Relaxed crystal structures

Bi3MgO6 (R-3), relaxed in r2SCAN:
{"group": "R-3", "cell": {"a": 9.948, "c": 10.625}, "sites": [["Mg", "3a", 0, 0, 0], ["Mg", "3b", 0, 0, 0.5], ["Bi", "18f", 0.0482, 0.2609, 0.2003], ["O", "18f", 0.0481, 0.2024, 0.3952], ["O", "18f", 0.0225, 0.1759, 0.8777]]}

SrBi3O6 (R-3), relaxed in r2SCAN:
{"group": "R-3", "cell": {"a": 9.751, "c": 11.981}, "sites": [["Sr", "3a", 0, 0, 0], ["Sr", "3b", 0, 0, 0.5], ["Bi", "18f", 0.0154, 0.2693, 0.2254], ["O", "18f", -0.0793, 0.1832, 0.4009], ["O", "18f", 0.0407, 0.1886, 0.8436]]}

SrSb3O6 (R-3), relaxed in r2SCAN:
{"group": "R-3", "cell": {"a": 9.595, "c": 11.369}, "sites": [["Sr", "3a", 0, 0, 0], ["Sr", "3b", 0, 0, 0.5], ["Sb", "18f", 0.0019, 0.2748, 0.2317], ["O", "18f", -0.0986, 0.1892, 0.3991], ["O", "18f", 0.051, 0.1926, 0.8369]]}

CaSb3O6 (R-3), relaxed in r2SCAN:
{"group": "R-3", "cell": {"a": 9.676, "c": 11.729}, "sites": [["Ca", "3a", 0, 0, 0], ["Ca", "3b", 0, 0, 0.5], ["Sb", "18f", -0.0178, 0.245, 0.2504], ["O", "18f", -0.1266, 0.1101, 0.3809], ["O", "18f", 0.065, 0.1964, 0.8671]]}

SrSb3O6 (R-3), relaxed in PBEsol:
{"group": "R-3", "cell": {"a": 9.489, "c": 11.367}, "sites": [["Sr", "3a", 0, 0, 0], ["Sr", "3b", 0, 0, 0.5], ["Sb", "18f", 0.0064, 0.2759, 0.2311], ["O", "18f", -0.0993, 0.1848, 0.4007], ["O", "18f", 0.0472, 0.1907, 0.8361]]}

BaSb3O6 (R-3), relaxed in r2SCAN:
{"group": "R-3", "cell": {"a": 9.677, "c": 12.727}, "sites": [["Ba", "3a", 0, 0, 0], ["Ba", "3b", 0, 0, 0.5], ["Sb", "18f", -0.0211, 0.253, 0.2452], ["O", "18f", -0.1331, 0.1469, 0.3738], ["O", "18f", 0.0484, 0.195, 0.84]]}
